Relaxed point defects in Sr2Pd3Si5 (Ibam)

Each is one defect in a periodic cell, named by the atoms that it adds and removes. Nearby atoms may have rearranged, and its site needn't be the most stable one. Unless it was free, the lattice is the bulk crystal's, which may come from another functional.

One Pd vacancy (Pd17Si30Sr12), relaxed in r2SCAN:
59
Lattice="-10.1819 0 0 5.091 6.0243 8.9309 20.3639 0 -17.8618" pbc="T T T"
Si 15.273 0 -16.373
Sr 12.8 1.514 -14.904
Pd 16.448 1.622 -14.903
Si 18.992 1.449 -14.839
Pd 10.182 0 -13.401
Si 15.273 0 -13.444
Si 20.368 2.828 -13.38
Si 11.607 1.409 -11.909
Sr 7.515 1.536 -11.912
Pd 14.12 1.604 -11.944
Si 5.091 0 -10.435
Pd 10.182 0 -10.415
Si 10.179 2.805 -10.391
Si 15.277 3.197 -10.435
Si 13.901 4.575 -8.976
Si 8.744 1.413 -8.927
Sr 12.848 1.52 -8.94
Pd 6.24 1.609 -8.927
Pd 11.357 4.402 -8.913
Sr 17.891 4.511 -8.911
Pd 0 0 -7.442
Si 5.091 0 -7.442
Si 10.182 2.797 -7.442
Si 15.273 3.224 -7.442
Si 1.438 1.413 -5.958
Pd 3.942 1.609 -5.958
Pd 9.006 4.402 -5.972
Sr 12.655 4.511 -5.973
Sr 7.516 1.52 -5.945
Si 16.645 4.575 -5.908
Pd 0 0 -4.47
Si 10.185 2.805 -4.494
Si -5.091 0 -4.45
Si 5.087 3.197 -4.45
Si -1.425 1.409 -2.976
Sr 2.667 1.536 -2.972
Pd 11.335 4.42 -3.013
Sr 7.758 4.488 -2.981
Si 13.848 4.616 -2.978
Pd 6.244 1.604 -2.941
Pd 0 0 -1.484
Si -0.004 2.828 -1.504
Si 5.094 3.22 -1.46
Si -5.091 0 -1.441
Si 1.372 1.449 -0.045
Sr -2.618 1.514 0.02
Pd 3.915 1.622 0.018
Pd 9.033 4.415 0.004
Sr 2.425 4.504 -0.009
Si 6.529 4.611 0.004
Si 0 2.8 1.488
Si 5.091 3.227 1.488
Pd 1.149 4.415 2.973
Sr 7.757 4.504 2.986
Si 3.653 4.611 2.973
Si -5.094 3.22 4.437
Pd -1.153 4.42 5.99
Sr 2.424 4.488 5.958
Si -3.666 4.616 5.955
